Relaxed structures: amorphous SiO2/HfO2 with an oxide layer of 75% Yb and 25% Dy

Each slab has the added oxide between SiO2 below and HfO2 above. Learned potentials melted, quenched and relaxed it. DFT then relaxed only its middle, for up to 12 steps.

A slab (Dy2Hf24O108Si24Yb6), relaxed in r2SCAN:
164
Lattice="10.5 0 0 0 10.5 0 0 0 30" pbc="T T F"
O 2.996 5.014 5.449
O 5.246 6.572 5.79
O 5.366 3.873 5.85
Si 4.455 5.193 6.152
O 0.257 4.085 6.414
O 7.318 8.254 6.385
Si 1.819 4.564 6.517
O 7.016 1.911 6.589
O 10.146 8.079 6.739
Si 5.887 7.631 6.875
O 3.101 0.407 6.97
O 2.465 3.141 7.038
Si 5.922 2.995 7.11
O 4.772 8.794 7.128
O 1.563 6.036 7.18
Si 8.675 8.676 7.222
O 8.685 10.321 7.271
Si 8.118 1.306 7.623
Si 0.922 7.451 7.619
O 2.119 8.527 7.557
Si 3.167 1.871 7.718
O 9.255 2.443 7.734
Si 3.418 9.474 7.703
O 4.248 5.209 7.81
O 4.739 2.2 7.866
Si 10.026 3.853 7.867
O 6.521 4.073 8.201
O 6.17 6.789 8.248
O 9.201 5.213 8.268
O 8.483 7.932 8.648
Si 5.619 5.339 8.72
O 7.323 1.287 9.038
O 0.644 3.569 9.021
O 0.328 7.123 9.113
O 2.486 1.594 9.174
Si 9.276 6.598 9.166
O 3.622 9.763 9.306
Si 3.086 0.498 10.203
O 5.317 5.343 10.261
O 9.014 2.806 10.413
Si 7.725 1.826 10.564
Si 0.062 3.298 10.573
O 8.723 6.321 10.629
O 4.234 1.174 11.069
O 6.396 2.585 11.06
O 1.938 10.331 11.205
O 0.955 2.237 11.389
O 0.003 4.636 11.473
Si 4.479 5.309 11.638
O 3.232 6.296 11.703
O 8.148 0.781 11.754
Si 5.037 2.322 11.916
Si 9.602 5.91 11.944
O 4.208 3.735 11.968
Dy 1.944 7.937 12.101
Si 1.337 0.976 12.344
O 0.062 7.087 12.397
O 5.586 5.963 12.708
O 10.471 0.334 12.925
O 8.41 5.526 13.001
Si 8.9 0.668 13.223
O 5.266 1.582 13.343
O 2.5 1.148 13.38
Si 6.88 5.242 13.427
O 6.559 3.711 13.543
O 3.045 8.562 13.802
O 5.857 8.914 13.889
O 8.357 9.839 14.008
O 8.704 1.956 14.205
Yb 4.054 10.441 14.308
Yb 4.654 7.228 14.57
O 0.835 4.513 14.687
O 6.661 5.942 14.909
Si 6.996 9.523 14.853
Hf 6.265 2.337 15.011
O 0.674 7.19 15.319
O 2.988 6.178 15.406
O 6.328 0.377 15.477
Yb 9.738 3.468 15.513
Si 1.429 5.738 15.541
O 2.711 0.095 15.916
O 4.672 2.475 16.095
O 7.445 3.667 16.095
O 8.985 5.625 16.19
Yb 2.228 8.541 16.233
O 4.473 8.577 16.183
O 7.421 8.64 16.174
Si 7.414 5.293 16.252
Yb 9.434 7.774 16.392
O 0.426 2.319 16.828
Dy 2.74 1.839 16.942
O 0.25 9.254 17.008
O 1.119 5.369 17.136
O 6.61 6.065 17.389
Yb 5.756 9.071 17.797
O 2.133 8.155 18.375
O 6.606 0.509 18.537
O 4.011 0.708 18.491
O 9.335 3.859 18.593
O 9.739 7.268 18.633
O 9.351 0.307 18.725
Hf 10.412 2.046 18.733
O 4.121 3.886 18.663
O 6.633 3.715 18.763
O 4.701 7.33 18.778
Hf 0.275 5.341 18.883
Hf 5.506 5.481 18.944
O 1.42 0.683 19.015
Hf 0.409 9.267 18.983
Hf 5.493 2.083 19.064
O 1.297 3.434 19.372
O 7.172 8.762 19.582
O 1.865 5.846 20.004
Hf 3.108 7.551 20.043
Hf 7.931 0.193 20.084
Hf 3.031 0.22 20.224
Hf 8.067 3.789 20.21
Hf 2.941 4.071 20.25
O 7.057 5.745 20.207
Hf 8.368 7.323 20.215
O 6.882 1.999 20.546
O 9.447 2.171 20.62
O 1.759 9.133 20.56
O 4.307 9.224 20.637
O 4.018 2.139 20.65
O 9.553 5.524 20.651
O 4.286 5.61 20.683
O 9.484 9.091 20.657
O 3.059 0.39 22.308
O 8.31 0.39 22.297
O 3.06 3.869 22.307
O 8.31 3.868 22.299
O 3.072 7.379 22.303
O 8.323 7.379 22.294
O 0.34 0.381 22.504
O 5.588 0.381 22.503
O 0.34 3.874 22.505
O 5.589 3.874 22.503
O 0.35 7.377 22.494
O 5.599 7.378 22.491
Hf 4.471 2.128 22.794
Hf 9.723 2.127 22.787
Hf 4.484 5.627 22.785
Hf 9.736 5.625 22.781
Hf 4.483 9.128 22.787
Hf 9.736 9.128 22.779
Hf 1.813 0.378 23.895
Hf 7.066 0.379 23.886
Hf 1.815 3.874 23.894
Hf 7.067 3.874 23.887
Hf 1.821 7.376 23.888
Hf 7.073 7.377 23.879
O 8.368 5.626 24.249
O 8.368 9.13 24.248
O 0.666 2.127 24.317
O 3.109 2.129 24.276
O 5.918 2.128 24.316
O 8.36 2.128 24.267
O 0.676 5.63 24.312
O 3.118 5.626 24.258
O 5.928 5.632 24.307
O 0.676 9.124 24.31
O 3.117 9.13 24.259
O 5.929 9.125 24.309

A slab (Dy2Hf24O108Si24Yb6), relaxed in r2SCAN:
164
Lattice="10.5 0 0 0 10.5 0 0 0 29" pbc="T T F"
O 10.183 8.895 5.061
O 0.717 1.18 5.284
O 9.416 6.224 5.332
O 10.373 3.712 5.41
O 7.665 4.291 5.681
O 4.187 0.811 5.779
O 5.076 3.48 5.824
Si 9.2 7.764 5.827
Si 0.645 10.102 5.756
O 7.568 8.087 5.881
O 2.205 9.547 5.912
O 2.51 2.918 5.961
Si 9.216 4.729 5.986
Si 0.905 2.618 6.087
O 4.89 8.663 6.234
Si 3.995 2.358 6.353
Si 6.223 4.49 6.429
O 5.842 6.102 6.391
Si 3.746 9.859 6.452
Si 6.169 7.696 6.69
O 10.27 10.38 7.089
O 9.73 7.758 7.362
O 9.373 4.705 7.616
O 0.59 2.769 7.707
O 4.166 2.169 7.973
O 6.368 3.982 7.957
Si 9.988 9.17 8.103
O 3.679 10.112 8.072
O 6.127 0.39 8.254
O 6.428 7.874 8.313
O 3.721 5.025 8.466
Si 10.389 3.931 8.629
Si 4.596 0.791 8.735
O 0.977 9.071 8.723
O 8.571 9.499 8.78
O 1.031 5.092 8.854
Si 5.197 4.521 9.041
Si 7.512 0.215 9.159
O 8.365 1.6 9.364
Si 2.466 5.594 9.37
O 2.52 7.194 9.63
Si 6.846 7.007 9.739
O 5.769 5.803 9.789
O 9.933 3.484 10.103
Si 1.577 8.451 10.085
O 4.416 0.637 10.293
O 4.83 3.524 10.299
O 8.251 6.409 10.25
Si 8.964 2.279 10.738
O 7.029 10.449 10.674
O 2.589 4.895 10.842
O 2.135 9.681 10.937
O 0.356 7.856 10.992
O 6.274 7.976 10.96
Si 3.593 3.78 11.371
O 2.903 2.288 11.556
O 7.974 3.182 11.63
O 9.806 1.249 11.695
Si 7.026 9.182 11.668
Si 4.139 1.158 11.766
Yb 9.34 5.219 11.905
O 8.607 8.935 11.985
Yb 1.409 0.453 12.305
O 5.454 1.763 12.417
Si 10.045 8.22 12.358
O 4.222 4.255 12.763
O 3.521 0.246 12.949
O 0.42 4.074 12.926
Yb 6.358 3.639 13.022
O 9.867 6.855 13.105
O 6.568 9.753 13.091
O 0.102 9.54 13.207
Yb 8.743 0.248 13.54
O 8.132 4.899 13.645
Yb 5.398 0.561 14.277
O 5.876 5.383 14.49
Hf 0.332 3.349 14.647
Dy 3.787 5.464 14.564
O 9.364 2.012 14.662
O 6.367 2.382 14.714
O 2.092 2.35 14.921
Si 7.431 5.592 14.952
O 3.033 7.379 15.245
O 7.526 0.004 15.375
O 7.666 7.098 15.419
O 1.121 0.144 15.72
O 3.853 0.353 15.833
Si 2.392 1.1 15.92
O 0.5 4.67 16.1
O 7.791 4.556 16.215
Dy 7.76 2.061 16.283
O 3.833 4.457 16.363
O 0.579 8.075 16.428
Si 2.139 7.779 16.471
Yb 7.425 8.778 16.557
Hf 0.361 9.922 17.44
O 5.476 8.649 17.465
O 2.552 9.039 17.521
O 9.617 1.205 17.607
O 2.45 1.315 17.6
O 5.868 0.929 17.69
O 2.339 6.575 17.701
O 9.131 9.103 17.699
Hf 0.496 5.295 17.946
O 9.259 6.436 17.899
Hf 4.285 10.182 17.91
O 5.845 5.892 18.081
Hf 3.93 5.011 18.164
Hf 7.764 5.077 18.178
O 7.34 3.119 18.448
O 9.649 4.018 18.726
O 2.01 4.098 18.689
O 4.418 3.369 19.156
Hf 5.934 2.001 19.349
Hf 9.326 2.122 19.305
Hf 5.752 7.584 19.332
O 0.618 8.983 19.317
Hf 2.493 2.307 19.355
Hf 9.256 7.84 19.356
O 7.409 8.611 19.377
Hf 2.313 7.827 19.459
O 4.094 8.857 19.553
O 4.092 0.94 19.745
O 0.683 1.418 19.826
O 3.944 6.336 19.844
O 0.667 6.437 19.803
O 7.674 1.095 19.936
O 7.649 6.175 19.907
O 2.365 2.26 21.487
O 5.864 2.258 21.487
O 9.371 2.263 21.489
O 2.363 7.51 21.485
O 5.868 7.507 21.483
O 9.375 7.512 21.486
O 2.361 4.983 21.684
O 5.864 4.98 21.68
O 9.365 4.983 21.68
O 2.366 10.233 21.686
O 5.865 10.23 21.681
O 9.367 10.233 21.685
Hf 0.616 0.848 21.973
Hf 4.114 0.846 21.972
Hf 7.614 0.845 21.972
Hf 0.614 6.1 21.969
Hf 4.112 6.095 21.965
Hf 7.613 6.095 21.968
Hf 2.361 3.51 23.072
Hf 5.861 3.509 23.072
Hf 9.364 3.512 23.072
Hf 2.365 8.759 23.072
Hf 5.865 8.757 23.07
Hf 9.368 8.761 23.074
O 0.615 2.218 23.445
O 4.113 2.213 23.445
O 7.61 2.214 23.443
O 0.615 7.466 23.446
O 4.116 7.462 23.439
O 7.615 7.463 23.439
O 0.611 4.66 23.499
O 4.113 4.655 23.493
O 7.613 4.656 23.495
O 0.617 9.909 23.502
O 4.117 9.903 23.497
O 7.613 9.905 23.498

A slab (Dy2Hf24O108Si24Yb6), relaxed in r2SCAN:
164
Lattice="10.5 0 0 0 10.5 0 0 0 29" pbc="T T F"
O 1.71 0.561 5.144
O 2.025 3.406 5.271
O 2.77 6.049 5.534
O 9.518 6.581 5.524
O 8.828 3.955 5.582
O 4.935 7.755 5.647
O 10.242 9.147 5.618
O 2.35 8.626 5.652
Si 1.447 2 5.865
O 10.325 1.927 5.988
Si 1.227 9.735 5.987
O 7.623 1.511 6.092
Si 3.375 7.465 6.102
Si 2.111 4.739 6.248
O 7.717 8.217 6.198
Si 9.323 7.994 6.306
Si 8.882 2.516 6.359
Si 9.522 5.212 6.366
Si 6.15 8.318 6.618
O 0.576 4.932 6.746
O 5.924 9.937 6.711
Si 6.875 0.625 7.259
O 2.175 1.933 7.322
O 3.033 4.495 7.543
O 1.116 10.161 7.577
O 8.635 5.38 7.734
O 3.365 7.484 7.727
O 9.944 7.774 7.812
O 8.842 2.826 7.957
O 5.944 7.46 7.998
O 8.086 10.448 8.104
O 5.98 1.523 8.251
Si 1.67 0.915 8.474
Si 8.258 4.146 8.709
Si 4.543 7.228 8.817
O 6.67 3.954 8.932
Si 3.426 4.405 9.11
O 2.896 0.406 9.341
O 0.597 1.774 9.345
O 4.28 3.067 9.339
Si 5.813 2.657 9.388
O 4.356 5.713 9.402
Si 10.358 8.059 9.354
O 1.437 7.978 9.665
Si 8.481 10.398 9.695
O 9.818 9.517 9.8
O 9.205 3.916 10.045
O 4.097 8.218 10.002
O 2.241 4.146 10.218
Si 9.989 2.477 10.325
O 9.608 6.995 10.335
O 8.843 1.32 10.407
O 7.201 9.749 10.436
Si 2.634 8.129 10.774
Si 3.22 0.36 10.918
O 6.226 2.331 10.901
O 4.79 0.141 11.063
O 2.443 9.578 11.528
O 2.75 1.748 11.574
Si 2.046 3.206 11.564
Si 6.066 9.807 11.591
O 0.398 2.909 11.654
O 2.636 6.943 11.811
Si 9.293 6.864 11.906
O 7.921 6.031 12.188
O 5.751 8.42 12.269
Si 6.589 2.098 12.462
O 9.137 8.363 12.583
O 6.651 0.416 12.721
O 10.374 5.938 12.728
O 8.047 2.665 12.776
O 2.621 3.956 12.876
Yb 8.899 4.393 13.44
Yb 6.363 6.792 13.426
O 5.462 2.551 13.528
Dy 1.934 5.978 13.475
Si 8.801 8.727 14.146
O 4.536 6.066 14.356
O 7.258 8.397 14.512
Yb 4.269 3.957 14.596
O 8.908 10.291 14.616
O 7.303 5.037 14.685
O 2.181 7.607 14.901
Dy 6.624 0.154 14.964
O 9.779 7.777 14.994
O 9.509 3.651 15.398
Yb 9.766 1.5 15.633
O 2.334 4.566 15.565
O 7.671 1.952 15.788
Yb 4.008 7.639 15.823
O 4.986 9.527 15.8
Hf 0.775 8.262 16.095
O 0.981 10.272 16.066
Hf 7.58 3.917 16.308
O 5.47 3.721 16.406
Hf 1.712 4.932 17.377
O 0.576 6.621 17.374
O 2.752 8.688 17.433
O 3.546 6.236 17.546
O 6.773 5.621 17.707
O 7.072 8.509 17.695
O 6.801 0.575 17.808
O 3.231 0.816 17.824
O 10.005 0.963 17.75
O 10.184 8.895 17.825
Yb 4.976 9.944 17.895
O 0.422 3.634 18.11
Hf 4.957 4.791 18.103
Hf 1.472 10.3 18.076
O 3.082 3.791 18.33
Hf 8.445 9.828 18.312
O 8.186 3.109 18.43
Hf 10.01 2.352 19.182
Hf 6.901 7.141 19.17
Hf 3.118 7.514 19.238
O 4.926 8.351 19.218
Hf 6.779 1.934 19.281
Hf 3.435 2.109 19.308
O 5.269 3.215 19.287
Hf 10.316 7.347 19.284
O 1.452 1.246 19.63
O 1.513 8.793 19.569
O 1.565 6.107 19.701
O 8.683 6.102 19.686
O 5.012 0.783 19.764
O 8.505 0.847 19.801
O 5.115 5.957 19.764
O 8.553 8.568 19.76
O 3.296 2.013 21.378
O 6.796 2.02 21.383
O 10.29 2.017 21.372
O 3.305 7.261 21.373
O 6.811 7.268 21.377
O 10.295 7.263 21.368
O 3.301 4.734 21.574
O 6.8 4.74 21.58
O 10.3 4.734 21.57
O 3.303 9.986 21.565
O 6.801 9.99 21.573
O 10.298 9.989 21.562
Hf 1.549 0.601 21.851
Hf 5.051 0.604 21.864
Hf 8.549 0.608 21.857
Hf 1.55 5.847 21.855
Hf 5.051 5.852 21.863
Hf 8.553 5.856 21.859
Hf 3.297 3.263 22.966
Hf 6.798 3.27 22.97
Hf 10.297 3.264 22.962
Hf 3.303 8.515 22.956
Hf 6.806 8.518 22.962
Hf 10.301 8.517 22.952
O 1.542 1.967 23.327
O 5.044 1.97 23.34
O 8.55 1.975 23.335
O 1.551 7.22 23.322
O 5.056 7.221 23.332
O 8.561 7.224 23.334
O 1.548 4.411 23.389
O 5.045 4.413 23.394
O 8.55 4.418 23.391
O 1.552 9.661 23.377
O 5.051 9.661 23.386
O 8.554 9.668 23.384

A slab (Dy2Hf24O108Si24Yb6), relaxed in r2SCAN:
164
Lattice="10.5 0 0 0 10.5 0 0 0 29" pbc="T T F"
O 8.546 9.016 5.065
O 9.991 1.163 5.262
O 8.214 6.169 5.295
O 1.482 3.083 5.691
O 9.409 3.753 5.708
Si 7.879 7.685 5.829
Si 9.007 10.452 5.817
O 6.736 4.058 5.891
O 7.59 0.715 6.034
O 2.165 5.665 5.974
O 6.249 7.796 5.984
Si 10.462 2.546 6.051
Si 8.198 4.75 6.138
O 4.088 3.887 6.311
O 3.49 7.952 6.278
Si 2.477 4.132 6.459
O 5.176 10.099 6.5
Si 4.969 8.501 6.722
Si 5.566 3.624 6.94
Si 2.273 7.023 6.872
O 0.841 7.789 6.922
Si 6.334 0.602 7.052
O 9.816 9.944 7.142
O 5.664 2.043 7.252
O 8.616 7.689 7.267
O 10.492 2.224 7.634
Si 10.016 8.405 7.643
O 8.33 4.993 7.755
O 2.137 4.033 8.044
O 5.89 4.426 8.338
O 4.992 8.235 8.311
O 6.987 0.029 8.417
O 2.608 6.528 8.397
Si 1.308 2.662 8.523
O 2.425 1.493 8.686
Si 7.31 4.896 9.019
O 10.303 8.456 9.218
O 6.991 6.475 9.408
Si 5.76 7.525 9.58
O 4.688 0.545 9.822
Si 6.236 10.454 9.941
O 0.773 3.12 9.986
Si 3.005 6.509 9.954
Si 3.187 1.106 10.116
O 4.647 6.486 10.258
O 7.71 4.135 10.383
O 6.209 8.857 10.392
O 2.634 5.057 10.678
O 2.475 7.75 10.722
O 2.199 0.195 10.947
O 3.286 2.644 10.872
Yb 0.93 8.997 10.871
Si 1.915 3.603 11.018
O 6.994 0.805 11.072
O 8.848 6.212 11.606
Si 7.963 4.887 11.822
Dy 4.529 4.532 12.111
O 1.373 3.624 12.483
O 0.244 7.818 12.48
O 6.566 5.272 12.567
Si 9.251 7.38 12.702
Yb 7.452 1.768 12.838
O 8.581 3.736 12.834
O 8.432 8.811 12.86
O 5.352 2.779 13.298
O 3.694 5.501 13.682
O 8.928 0.684 13.891
Yb 0.05 3.952 14.003
O 8.814 6.669 14.112
Si 8.781 9.627 14.231
Yb 7.182 5.288 14.739
O 1.158 5.659 14.737
Si 5.417 2.494 14.907
Si 2.727 5.186 14.941
O 6.837 1.714 14.984
O 2.644 3.546 15.072
O 10.117 9.132 15.113
O 7.617 9.393 15.355
O 4.288 1.472 15.591
O 9.032 4.754 15.621
O 0.257 2.711 15.674
O 5.619 3.901 15.707
O 1.566 0.323 15.888
Yb 10.162 6.902 15.871
O 6.117 6.398 16.13
O 3.369 5.745 16.325
Hf 2.172 2.187 16.437
Si 0.487 9.778 16.439
O 5.02 9.386 16.493
Yb 7.989 0.861 16.651
Si 4.665 0.404 16.835
Hf 6.688 8.239 16.805
Hf 9.961 3.881 17.131
O 0.925 8.332 17.079
Hf 4.911 5.058 17.302
O 8.449 7.216 17.39
O 9.985 0.038 17.494
O 0.489 5.706 17.451
O 5.93 1.054 17.622
O 8.407 2.713 17.68
O 3.309 0.601 17.751
O 3.645 3.385 17.775
O 1.104 2.938 17.984
O 7.48 9.756 18.026
O 6.122 7.341 18.635
O 6.058 3.747 18.678
O 3.079 7.533 18.727
Hf 1.185 6.985 18.788
O 9.607 4.426 19.141
O 4.418 5.361 19.443
Hf 8.146 7.218 19.422
Hf 6.368 0.119 19.517
Hf 7.827 3.513 19.495
O 10.046 7.86 19.533
Hf 3.193 0.182 19.724
Hf 4.209 3.331 19.658
O 4.757 9.394 19.822
Dy 9.987 10.237 19.842
Hf 0.7 3.44 19.862
Hf 4.532 7.288 19.88
O 4.846 1.475 19.973
O 1.714 9.393 20.137
O 7.419 1.696 20.239
O 10.169 1.843 20.172
O 2.375 2.098 20.2
O 1.628 5.363 20.172
O 7.477 5.476 20.235
O 7.518 8.981 20.308
O 3.446 0.16 21.84
O 8.698 0.163 21.848
O 3.445 3.664 21.841
O 8.695 3.665 21.848
O 3.447 7.163 21.84
O 8.698 7.161 21.847
O 0.918 0.168 22.039
O 6.17 0.17 22.039
O 0.917 3.667 22.037
O 6.17 3.669 22.04
O 0.919 7.166 22.038
O 6.171 7.169 22.041
Hf 2.033 1.918 22.324
Hf 7.285 1.918 22.331
Hf 2.034 5.417 22.325
Hf 7.285 5.418 22.333
Hf 2.035 8.917 22.325
Hf 7.286 8.918 22.332
Hf 4.697 0.166 23.425
Hf 9.95 0.167 23.431
Hf 4.698 3.667 23.425
Hf 9.95 3.666 23.43
Hf 4.698 7.167 23.426
Hf 9.95 7.166 23.43
O 3.403 1.915 23.795
O 8.654 1.918 23.804
O 3.405 5.418 23.796
O 8.655 5.419 23.807
O 3.404 8.915 23.798
O 8.656 8.914 23.805
O 0.596 1.918 23.852
O 5.844 1.917 23.853
O 0.598 5.416 23.851
O 5.845 5.417 23.853
O 0.597 8.918 23.851
O 5.844 8.919 23.852

A slab (Dy2Hf24O108Si24Yb6), relaxed in r2SCAN:
164
Lattice="10.5 0 0 0 10.5 0 0 0 29" pbc="T T F"
O 1.194 2.421 5.073
O 9.444 0.815 5.433
O 3.773 2.955 5.498
O 1.853 4.984 5.456
O 1.628 7.661 5.551
O 5.391 8.342 5.707
O 7.312 9.922 5.732
O 5.031 0.62 5.847
Si 2.246 3.444 5.791
O 3.962 6.274 5.777
Si 0.433 1.247 5.895
O 1.341 10.381 5.852
O 9.752 8.802 6.021
Si 2.404 6.354 6.146
O 6.418 5.698 6.278
Si 0.856 8.887 6.289
Si 5.823 9.786 6.321
Si 8.786 10.09 6.284
Si 4.861 2.137 6.405
O 6.269 3.005 6.417
Si 5.295 6.881 6.421
Si 6.443 4.4 7.27
O 0.125 1.775 7.398
O 2.088 3.343 7.39
O 2.34 6.485 7.775
O 1.108 8.76 7.887
O 5.719 9.681 7.949
O 8.699 10.322 7.9
O 4.353 1.982 7.957
O 5.27 7.155 8.022
O 5.158 4.375 8.266
O 7.704 4.504 8.301
Si 0.986 2.712 8.378
Si 1.553 7.498 8.788
Si 5.941 8.342 8.878
O 0.121 3.906 9.025
Si 4.733 3.018 9.121
O 7.505 8.332 9.321
O 0.403 6.614 9.424
Si 8.434 9.752 9.378
O 1.485 1.68 9.514
O 6.031 2.381 9.774
Si 7.893 4.49 9.946
O 2.586 8.08 9.895
Si 0.192 5.155 10.096
O 7.569 0.339 10.198
O 9.717 9.334 10.241
O 3.479 0.082 10.31
O 3.6 2.841 10.289
O 5.163 8.438 10.322
O 8.308 2.977 10.471
Si 2.686 1.48 10.561
O 6.648 5.269 10.578
O 9.156 5.326 10.559
Si 7.205 1.827 10.692
Si 3.593 9.008 10.772
O 1.331 4.917 11.217
Yb 6.784 7.083 11.52
Si 9.658 9.185 11.891
O 2.047 1.43 12.085
O 6.701 1.79 12.237
O 8.546 8.036 12.258
O 3.51 8.823 12.327
O 9.204 0.114 12.541
O 0.635 8.95 12.514
Si 1.884 5.163 12.76
O 3.357 5.93 12.97
O 5.54 4.216 13.143
O 4.275 1.932 13.261
Si 5.727 2.661 13.26
O 2.188 3.69 13.337
Si 2.696 2.183 13.434
O 0.931 6.185 13.521
O 6.428 6.629 13.453
Yb 2.282 7.845 13.741
Yb 0.527 0.222 13.825
Hf 4.845 5.721 14.338
Yb 7.886 0.619 14.356
O 6.659 9.315 14.507
O 6.447 2.256 14.637
Dy 8.13 7.638 14.552
O 2.125 1.433 14.73
O 9.756 1.726 14.726
O 9.412 9.624 14.969
O 4.11 7.518 15.079
O 1.319 9.063 15.256
O 4.152 4.412 15.813
O 1.024 4.045 15.87
Hf 5.489 8.751 15.983
O 6.716 7.121 16.104
Si 10.408 8.959 16.1
Hf 10.182 2.756 16.29
Yb 5.395 1.769 16.377
O 9.56 7.604 16.378
O 4.307 10.438 16.433
O 7.306 0.619 16.469
O 8.504 3.619 16.742
Hf 2.613 3.899 17.002
O 0.205 9.864 17.422
Yb 2.523 0.336 17.601
O 1.049 2.145 17.755
O 3.751 2.37 17.922
O 6.368 9.021 17.857
Dy 7.9 7.357 18.076
O 6.336 2.083 18.248
O 2.062 5.249 18.25
O 6.892 5.333 18.268
Hf 7.487 0.131 18.411
O 2.221 8.927 18.466
Hf 7.839 3.568 18.563
O 8.89 1.695 18.873
O 9.969 6.994 19
O 8.792 9.305 19.074
O 9.626 4.119 19.323
O 4.252 7.055 19.282
Hf 0.224 8.892 19.337
O 3.84 0.146 19.512
Hf 0.656 5.524 19.607
Hf 5.017 1.771 19.741
Hf 0.174 2.137 19.661
Hf 5.611 5.731 19.737
Hf 3.431 8.653 19.946
O 0.977 0.29 20.086
O 6.451 0.452 20.166
O 6.225 3.7 20.181
O 6.815 7.115 20.215
O 1.409 3.639 20.26
O 1.608 7.391 20.28
O 0.002 2.008 21.808
O 5.252 2.006 21.81
O 0.001 5.509 21.807
O 5.251 5.509 21.809
O 0.001 9.01 21.807
O 5.251 9.007 21.807
O 2.53 2 22.005
O 7.779 2.002 22.005
O 2.53 5.499 22.004
O 7.78 5.5 22.006
O 2.529 9.001 22.004
O 7.779 9.001 22.004
Hf 6.666 0.25 22.292
Hf 1.416 0.251 22.293
Hf 1.417 3.75 22.292
Hf 6.667 3.752 22.294
Hf 1.417 7.251 22.29
Hf 6.667 7.251 22.293
Hf 4.002 2 23.394
Hf 9.253 2.001 23.394
Hf 4.002 5.5 23.393
Hf 9.253 5.501 23.392
Hf 4.003 8.999 23.392
Hf 9.253 9 23.393
O 2.857 0.249 23.819
O 0.048 0.255 23.766
O 5.298 0.252 23.765
O 8.107 0.25 23.817
O 2.857 3.749 23.819
O 0.048 3.756 23.763
O 5.297 3.755 23.765
O 8.107 3.75 23.821
O 2.857 7.249 23.817
O 0.048 7.256 23.763
O 5.298 7.255 23.766
O 8.108 7.25 23.818

A slab (Dy2Hf24O108Si24Yb6), relaxed in r2SCAN:
164
Lattice="10.5 0 0 0 10.5 0 0 0 29" pbc="T T F"
O 4.05 3.231 5.143
O 6.595 4.036 5.215
O 1.349 4.02 5.395
O 7.47 6.649 5.406
O 6.12 1.372 5.552
O 3.249 5.728 5.625
O 5.039 7.69 5.561
Si 5.555 2.891 5.727
O 9.084 4.483 5.814
O 6.96 9.418 5.762
Si 2.902 4.169 5.875
Si 7.578 5.099 5.979
Si 6.583 7.89 6.042
O 8.576 0.774 6.234
Si 0.034 3.964 6.38
Si 3.808 7.034 6.389
Si 7.029 0.372 6.488
O 2.605 8.134 6.499
O 0.534 10.145 6.731
O 0.008 2.388 6.767
Si 9.966 0.881 7.044
O 5.448 2.96 7.334
Si 1.488 8.949 7.385
O 2.979 3.756 7.466
O 6.995 5.216 7.515
O 0.316 5.029 7.571
O 6.71 7.757 7.666
O 4.504 6.445 7.763
O 0.514 7.755 7.941
O 6.599 0.377 8.113
Si 6.077 6.374 8.233
Si 4.164 3.02 8.291
O 2.411 9.719 8.471
O 9.461 0.794 8.573
Si 0.559 6.25 8.582
O 3.743 1.508 8.699
Si 7.925 0.419 9.167
O 2.024 6.088 9.299
Si 2.734 0.471 9.443
O 4.663 3.852 9.562
O 9.997 6.162 9.774
O 6.136 6.456 9.849
O 8.171 9.42 9.771
O 1.352 1.221 9.977
O 7.458 1.349 10.354
O 3.917 7.482 10.601
Si 2.693 6.422 10.744
O 8.164 4.572 10.79
O 3.422 10.476 10.85
Si 8.994 5.883 10.973
Si 4.318 3.801 11.124
Si 5.431 7.251 11.111
Si 7.771 8.774 11.164
O 8.246 7.272 11.254
Si 0.584 1.109 11.41
O 3.34 5.051 11.432
O 6.138 8.77 11.389
O 3.509 2.468 11.479
O 0.005 10.106 11.606
Dy 7.626 2.807 11.796
O 1.662 6.952 11.81
O 10.09 2.26 11.979
Si 3.354 1.001 12.114
O 5.58 3.789 12.1
O 9.677 5.721 12.532
O 5.574 6.559 12.531
O 1.778 1.157 12.628
O 8.263 9.497 12.573
Si 9.897 9.593 13.046
O 4.309 0.623 13.333
O 10.458 8.244 13.631
O 7.082 1.506 13.681
Yb 1.118 6.523 13.7
Yb 6.27 9.979 13.676
O 7.733 4.175 13.78
Yb 5.006 5.04 13.84
Si 8.94 5.207 13.88
O 10.066 0.312 14.113
Yb 0.356 2.311 14.118
O 3.013 5.456 14.477
O 10.284 4.535 14.561
O 6.39 8.065 14.916
O 5.229 3.195 14.988
O 8.497 6.334 15.014
Hf 7.175 2.685 15.215
O 7.845 10 15.367
Dy 4.054 1.439 15.559
O 9.249 2.224 15.597
O 5.069 10.039 15.553
O 1.839 2.061 15.662
Si 7.047 6.851 15.669
O 6.009 5.626 15.919
O 0.949 6.399 15.973
Hf 9.482 0.285 16.16
O 0.381 9.503 16.359
Yb 2.72 5.229 16.516
O 6.383 1.477 16.638
Hf 10.012 5.069 16.636
Hf 6.504 9.476 16.713
O 8.157 4.301 16.875
O 7.267 7.402 17.254
O 0.934 4.025 17.38
Yb 0.975 7.995 17.492
O 3.068 0.634 17.555
O 3.435 3.438 17.641
O 2.95 7.066 17.624
Hf 1.688 2.129 17.731
O 8.137 10.469 17.828
Hf 6.814 5.221 18.035
O 9.896 6.513 17.995
O 0.004 1.108 18.15
O 6.118 3.468 18.541
O 5.514 10.108 18.485
Hf 6.584 1.465 18.621
O 5.051 5.667 18.966
O 10.398 8.79 19.28
Hf 9.349 0.051 19.448
Hf 3.763 0.199 19.358
Hf 4.214 3.644 19.434
Hf 3.641 6.939 19.448
Hf 8.931 7.362 19.514
O 7.784 5.688 19.716
O 5.008 1.768 19.802
O 2.518 1.958 19.768
O 2.915 8.876 19.825
O 8.056 1.634 19.901
O 2.697 5.302 19.917
O 7.882 8.96 19.934
O 3.882 0.141 21.544
O 9.131 0.142 21.537
O 3.879 3.638 21.545
O 9.129 3.639 21.539
O 3.877 7.136 21.538
O 9.127 7.137 21.533
O 1.352 0.141 21.738
O 6.599 0.137 21.735
O 1.349 3.639 21.739
O 6.598 3.636 21.737
O 1.346 7.139 21.727
O 6.597 7.138 21.727
Hf 2.466 1.89 22.029
Hf 7.715 1.887 22.022
Hf 2.463 5.39 22.022
Hf 7.713 5.388 22.016
Hf 2.463 8.888 22.02
Hf 7.713 8.887 22.014
Hf 5.128 0.135 23.129
Hf 10.377 0.137 23.125
Hf 5.127 3.637 23.13
Hf 10.374 3.638 23.128
Hf 5.126 7.136 23.122
Hf 10.374 7.138 23.119
O 3.829 1.891 23.508
O 6.272 1.885 23.548
O 9.078 1.89 23.499
O 1.019 5.391 23.546
O 3.827 5.391 23.5
O 6.271 5.389 23.544
O 9.076 5.393 23.495
O 1.021 8.885 23.544
O 3.829 8.886 23.494
O 6.272 8.884 23.544
O 9.078 8.889 23.49
O 1.02 1.889 23.552
